Relaxed crystal structures

Zn3Al2GeSe8 (P-4), relaxed in r2SCAN+rVV10:
{"group": "P-4", "cell": {"a": 5.437, "c": 11.143}, "sites": [["Al", "1a", 0, 0, 0], ["Al", "1c", 0.5, 0.5, 0], ["Zn", "2g", 0, 0.5, 0.2529], ["Zn", "1b", 0, 0, 0.5], ["Ge", "1d", 0.5, 0.5, 0.5], ["Se", "4h", 0.2632, 0.2343, 0.1295], ["Se", "4h", 0.275, 0.7628, 0.3692]]}

Zn3Ga2GeSe4S4 (P-4), relaxed in r2SCAN+rVV10:
{"group": "P-4", "cell": {"a": 5.321, "c": 10.851}, "sites": [["Ga", "1a", 0, 0, 0], ["Ga", "1c", 0.5, 0.5, 0], ["Zn", "2g", 0, 0.5, 0.2596], ["Zn", "1b", 0, 0, 0.5], ["Ge", "1d", 0.5, 0.5, 0.5], ["Se", "4h", 0.2698, 0.2276, 0.1376], ["S", "4h", 0.2685, 0.7499, 0.378]]}

ZnGa2Se4 (C2), relaxed in r2SCAN+rVV10:
{"group": "C2", "cell": {"a": 12.224, "b": 5.522, "c": 11.026, "beta": 116.84}, "sites": [["Ga", "2a", 0, 0.0292, 0], ["Ga", "2b", 0, 0, 0.5], ["Zn", "4c", 0.248, 0.518, 0.1185], ["Ga", "4c", 0.2512, 0.5111, 0.6302], ["Se", "4c", 0.1146, 0.2807, 0.9236], ["Se", "4c", 0.1151, 0.7548, 0.1895], ["Se", "4c", 0.1182, 0.2739, 0.4289], ["Se", "4c", 0.1184, 0.7466, 0.6912]]}

ZnGa2Se2S2 (C2), relaxed in r2SCAN+rVV10:
{"group": "C2", "cell": {"a": 11.887, "b": 5.38, "c": 10.802, "beta": 116.21}, "sites": [["Ga", "2a", 0, 0.02, 0], ["Ga", "2b", 0, -0.0108, 0.5], ["Zn", "4c", 0.2486, 0.4967, 0.113], ["Ga", "4c", 0.2519, 0.4902, 0.6264], ["S", "4c", 0.1186, 0.2544, 0.9302], ["Se", "4c", 0.1127, 0.7325, 0.1892], ["S", "4c", 0.1244, 0.2448, 0.4376], ["Se", "4c", 0.1157, 0.7234, 0.6914]]}

Zn2InAl3Se8 (C2), relaxed in r2SCAN+rVV10:
{"group": "C2", "cell": {"a": 12.486, "b": 5.552, "c": 10.997, "beta": 116.27}, "sites": [["Al", "2a", 0, 0.029, 0], ["In", "2b", 0, 0.0037, 0.5], ["Zn", "4c", 0.2445, 0.5177, 0.1129], ["Al", "4c", 0.2548, 0.5181, 0.6345], ["Se", "4c", 0.1137, 0.273, 0.9226], ["Se", "4c", 0.1161, 0.7624, 0.1875], ["Se", "4c", 0.1283, 0.2947, 0.43], ["Se", "4c", 0.1269, 0.7352, 0.703]]}

Zn3InAl5Se12 (C2), relaxed in r2SCAN+rVV10:
{"group": "C2", "cell": {"a": 17.714, "b": 10.857, "c": 5.602, "beta": 108.43}, "sites": [["Zn", "2b", 0, 0.25, 0.5], ["Zn", "4c", 0.1613, 0.2493, 0.1592], ["In", "2b", 0, 0.7467, 0.5], ["Al", "4c", 0.3285, 0.2469, 0.8303], ["Al", "2a", 0, 0.0118, 0], ["Al", "4c", 0.3311, -0.0082, 0.3426], ["Se", "4c", 0.0859, 0.1143, 0.8222], ["Se", "4c", 0.0909, 0.8851, 0.3303], ["Se", "4c", 0.413, 0.1078, 0.1396], ["Se", "4c", 0.2477, 0.119, 0.5043], ["Se", "4c", 0.4203, 0.8842, 0.6779], ["Se", "4c", 0.2464, 0.879, 0.9916]]}

Zn3InAl5Se12 (C2), relaxed in r2SCAN+rVV10:
{"group": "C2", "cell": {"a": 17.508, "b": 11.073, "c": 5.538, "beta": 108.59}, "sites": [["Zn", "2b", 0, 0.25, 0.5], ["Zn", "4c", 0.1653, 0.246, 0.1588], ["Al", "2b", 0, 0.7294, 0.5], ["Al", "4c", 0.3303, 0.2353, 0.8272], ["In", "2a", 0, 0.0055, 0], ["Al", "4c", 0.3306, -0.0155, 0.3481], ["Se", "4c", 0.093, 0.1164, 0.8085], ["Se", "4c", 0.0882, 0.8573, 0.3594], ["Se", "4c", 0.4161, 0.1047, 0.1598], ["Se", "4c", 0.2452, 0.1089, 0.5061], ["Se", "4c", 0.4199, 0.8785, 0.6884], ["Se", "4c", 0.2423, 0.8733, 0.9965]]}

Zn3Ga2Al4Se12 (C2), relaxed in r2SCAN+rVV10:
{"group": "C2", "cell": {"a": 17.484, "b": 10.899, "c": 5.525, "beta": 108.45}, "sites": [["Zn", "2b", 0, 0.25, 0.5], ["Zn", "4c", 0.1634, 0.2512, 0.1611], ["Al", "2b", 0, 0.751, 0.5], ["Al", "4c", 0.3313, 0.2514, 0.8333], ["Al", "2a", 0, 0.0119, 0], ["Ga", "4c", 0.3332, -0.0049, 0.3533], ["Se", "4c", 0.0877, 0.1147, 0.8243], ["Se", "4c", 0.0853, 0.8804, 0.3413], ["Se", "4c", 0.4186, 0.1212, 0.1638], ["Se", "4c", 0.2469, 0.1211, 0.5153], ["Se", "4c", 0.4232, 0.8852, 0.6916], ["Se", "4c", 0.2458, 0.8842, 0.9921]]}

Zn3GaAl5Se10S2 (C2), relaxed in r2SCAN+rVV10:
{"group": "C2", "cell": {"a": 17.394, "b": 10.781, "c": 5.49, "beta": 108.67}, "sites": [["Zn", "2b", 0, 0.248, 0.5], ["Zn", "4c", 0.1603, 0.2539, 0.1487], ["Ga", "2b", 0, 0.76, 0.5], ["Al", "4c", 0.331, 0.2589, 0.8302], ["Al", "2a", 0, 0.0239, 0], ["Al", "4c", 0.3339, 0.0012, 0.3504], ["S", "4c", 0.0824, 0.1231, 0.8307], ["Se", "4c", 0.0867, 0.8925, 0.3444], ["Se", "4c", 0.419, 0.1257, 0.1599], ["Se", "4c", 0.2472, 0.1259, 0.5102], ["Se", "4c", 0.4231, 0.8882, 0.6866], ["Se", "4c", 0.2464, 0.8903, 0.9906]]}

Zn2InAl3Se8 (P-4), relaxed in r2SCAN+rVV10:
{"group": "P-4", "cell": {"a": 5.547, "c": 11.14}, "sites": [["In", "1a", 0, 0, 0], ["Al", "1d", 0.5, 0.5, 0.5], ["Zn", "2g", 0, 0.5, 0.2579], ["Al", "2g", 0, 0.5, 0.7423], ["Se", "4h", 0.2785, 0.2684, 0.1297], ["Se", "4h", 0.2444, 0.7652, 0.3866]]}

Zn2InAl3Se8 (P1), relaxed in r2SCAN+rVV10:
{"group": "P1", "cell": {"a": 7.848, "b": 6.794, "c": 6.454, "alpha": 90, "beta": 90.13, "gamma": 89.95}, "sites": [["Zn", "1a", 0.25, 0.333, 0], ["Zn", "1a", 0.7406, 0.6494, 0.5027], ["Al", "1a", 0.251, 0.658, 0.503], ["Al", "1a", 0.7413, 0.3265, -0.0017], ["Al", "1a", 0.4956, 0.1637, 0.4974], ["In", "1a", -0.0049, 0.8241, 0.002], ["Se", "1a", 0.2398, 0.3237, 0.3821], ["Se", "1a", 0.753, 0.3099, 0.3715], ["Se", "1a", -0.0014, 0.8329, 0.4042], ["Se", "1a", 0.4914, 0.8326, 0.3602], ["Se", "1a", 0.2752, 0.6696, 0.8734], ["Se", "1a", 0.7165, 0.658, 0.8827], ["Se", "1a", 0.4992, 0.1475, 0.871], ["Se", "1a", 0.992, 0.1791, 0.8552]]}

Zn2InAl3Se8 (P-4), relaxed in r2SCAN+rVV10:
{"group": "P-4", "cell": {"a": 5.618, "c": 10.916}, "sites": [["In", "1a", 0, 0, 0], ["Zn", "1c", 0.5, 0.5, 0], ["Al", "2g", 0, 0.5, 0.2543], ["Zn", "1b", 0, 0, 0.5], ["Al", "1d", 0.5, 0.5, 0.5], ["Se", "4h", 0.2683, 0.2511, 0.1416], ["Se", "4h", 0.2598, 0.7523, 0.3709]]}
